Relaxed structures from a DFT study of Cl at the Σ13 (431)[-111] symmetric tilt grain boundary in fcc Cu

They can include metastable forms and reference structures, such as a clean host or a free molecule. Learned potentials proposed many of the starting structures, and made any amorphous part.

A slab (ClCu204), relaxed in r2SCAN with the first 30 atoms held:
205
Lattice="8.2576 5.2632 0 -2.0644 10.5264 0 0 0 36.46" pbc="T T F"
Cu -0.029 3.389 15.951
Cu 2.035 8.652 15.951
Cu 4.101 13.914 15.951
Cu 2.105 2.071 16.213
Cu 4.17 7.334 16.213
Cu 6.234 12.597 16.213
Cu 0.033 5.803 16.358
Cu 6.226 5.803 16.358
Cu 2.098 11.066 16.358
Cu -0.005 1.479 17.526
Cu 4.051 5.285 17.508
Cu 2.059 6.742 17.526
Cu -0.078 10.548 17.508
Cu 6.115 10.548 17.508
Cu 4.125 12.004 17.526
Cu 4.105 2.859 17.551
Cu 1.799 4.215 17.596
Cu -0.025 8.122 17.551
Cu 6.169 8.122 17.551
Cu 3.864 9.479 17.596
Cu 5.928 14.742 17.596
Cu 0.005 5.762 18.693
Cu 6.199 5.762 18.693
Cu 2.071 11.025 18.693
Cu 2.086 2.026 18.859
Cu 4.151 7.29 18.859
Cu 6.215 12.553 18.859
Cu -0.052 3.346 19.14
Cu 2.012 8.609 19.14
Cu 4.077 13.871 19.14
Cl 4.745 8.721 5.219
Cu 6.204 10.011 6.415
Cu 4.183 4.792 6.488
Cu 0.019 10.099 6.508
Cu 0.032 3.389 6.816
Cu 2.041 8.692 6.791
Cu 4.147 13.916 6.803
Cu 4.164 7.261 7.003
Cu 2.076 1.988 7.103
Cu 6.191 12.475 7.099
Cu -0.02 5.796 7.386
Cu 6.222 5.806 7.415
Cu 2.06 11.109 7.415
Cu 2.079 4.407 7.721
Cu 6.197 14.9 7.735
Cu 4.107 9.69 7.777
Cu 4.129 2.962 8.074
Cu -0.005 8.205 8.052
Cu 6.226 8.205 8.133
Cu 0.013 1.522 8.412
Cu 2.071 6.81 8.371
Cu 4.129 12.076 8.427
Cu 4.13 5.454 8.783
Cu -0.005 10.677 8.828
Cu 6.199 10.663 8.789
Cu 0.025 3.99 9.162
Cu 6.207 3.986 9.169
Cu 2.072 9.247 9.157
Cu 2.08 2.587 9.52
Cu 4.137 7.843 9.488
Cu 6.209 13.102 9.516
Cu 0.037 6.428 9.838
Cu 6.22 6.417 9.856
Cu 2.088 11.694 9.857
Cu 2.09 5.017 10.199
Cu 4.153 10.272 10.21
Cu 6.212 15.529 10.218
Cu 4.144 3.601 10.525
Cu 0.014 8.842 10.533
Cu 6.207 8.85 10.546
Cu 0.024 2.171 10.914
Cu 2.089 7.434 10.907
Cu 4.153 12.698 10.918
Cu 4.155 6.026 11.246
Cu 6.228 11.287 11.243
Cu 0.028 11.287 11.254
Cu 0.027 4.597 11.585
Cu 6.218 4.595 11.597
Cu 2.087 9.857 11.589
Cu 2.078 3.188 11.974
Cu 4.139 8.445 11.966
Cu 6.207 13.709 11.976
Cu 0.035 7.028 12.299
Cu 6.224 7.029 12.299
Cu 2.097 12.298 12.298
Cu 0.043 0.354 12.674
Cu 2.106 5.617 12.666
Cu 4.171 10.878 12.666
Cu 4.143 4.179 12.954
Cu 0.013 9.441 12.955
Cu 6.208 9.443 12.957
Cu 0.02 2.779 13.4
Cu 2.084 8.043 13.399
Cu 4.149 13.306 13.401
Cu 2.11 1.385 13.716
Cu 4.172 6.647 13.715
Cu 6.237 11.908 13.715
Cu 0.049 5.196 14.007
Cu 6.242 5.196 14.012
Cu 2.112 10.461 14.007
Cu 2.053 3.802 14.468
Cu 4.117 9.062 14.465
Cu 6.182 14.326 14.469
Cu 0.031 7.641 14.772
Cu 6.224 7.64 14.771
Cu 2.095 12.906 14.775
Cu 0.077 0.946 15.134
Cu 2.14 6.21 15.131
Cu 4.203 11.472 15.13
Cu 4.162 4.748 15.293
Cu 0.034 10.011 15.294
Cu 6.227 10.01 15.295
Cu 4.114 4.694 19.724
Cu -0.014 9.957 19.724
Cu 6.178 9.956 19.723
Cu 0.04 0.891 19.914
Cu 2.105 6.155 19.913
Cu 4.169 11.417 19.913
Cu 0.002 7.59 20.292
Cu 6.195 7.59 20.293
Cu 2.066 12.854 20.292
Cu 2.021 3.752 20.601
Cu 4.085 9.014 20.604
Cu 6.15 14.278 20.602
Cu 0.003 5.144 21.045
Cu 6.196 5.144 21.045
Cu 2.067 10.407 21.045
Cu 2.071 1.325 21.338
Cu 4.136 6.588 21.34
Cu 6.2 11.851 21.339
Cu -0.011 2.722 21.667
Cu 2.054 7.984 21.667
Cu 4.118 13.247 21.666
Cu 4.109 4.127 22.088
Cu -0.019 9.39 22.088
Cu 6.174 9.391 22.088
Cu 0.003 0.299 22.384
Cu 2.067 5.562 22.384
Cu 4.131 10.825 22.385
Cu -0.004 6.974 22.758
Cu 6.19 6.974 22.758
Cu 2.06 12.238 22.758
Cu 2.046 3.13 23.089
Cu 4.11 8.393 23.09
Cu 6.174 13.656 23.088
Cu -0.011 4.54 23.465
Cu 6.182 4.54 23.464
Cu 2.053 9.803 23.465
Cu 4.12 5.966 23.801
Cu -0.009 11.23 23.8
Cu 6.185 11.23 23.8
Cu -0.011 2.119 24.142
Cu 2.054 7.382 24.143
Cu 4.118 12.645 24.142
Cu 4.111 3.531 24.515
Cu -0.017 8.795 24.515
Cu 6.176 8.795 24.514
Cu 2.051 4.953 24.848
Cu 4.115 10.216 24.848
Cu 6.18 15.479 24.848
Cu -0.012 6.368 25.208
Cu 6.181 6.368 25.208
Cu 2.052 11.631 25.207
Cu 2.046 2.519 25.555
Cu 4.11 7.782 25.556
Cu 6.174 13.045 25.555
Cu -0.02 3.936 25.914
Cu 6.173 3.935 25.914
Cu 2.045 9.199 25.914
Cu 4.109 5.359 26.257
Cu -0.02 10.622 26.256
Cu 6.173 10.622 26.257
Cu -0.013 1.515 26.605
Cu 2.051 6.778 26.605
Cu 4.115 12.041 26.605
Cu 4.104 2.93 26.952
Cu -0.025 8.193 26.952
Cu 6.169 8.193 26.952
Cu 2.042 4.34 27.289
Cu 4.107 9.603 27.289
Cu 6.171 14.866 27.289
Cu -0.038 5.762 27.641
Cu 6.155 5.762 27.641
Cu 2.026 11.026 27.641
Cu 2.029 1.886 28.055
Cu 4.094 7.149 28.056
Cu 6.158 12.413 28.055
Cu -0.036 3.298 28.392
Cu 2.028 8.561 28.392
Cu 4.093 13.825 28.392
Cu 4.101 4.742 28.735
Cu -0.028 10.006 28.735
Cu 6.165 10.005 28.735
Cu -0.02 0.907 29.057
Cu 2.044 6.17 29.056
Cu 4.109 11.433 29.056
Cu -0.028 7.585 29.363
Cu 6.166 7.585 29.364
Cu 2.037 12.848 29.363
Cu 2.043 3.752 29.654
Cu 4.108 9.016 29.655
Cu 6.172 14.279 29.654
Cu 0.007 5.157 29.958
Cu 6.201 5.158 29.958
Cu 2.072 10.421 29.958
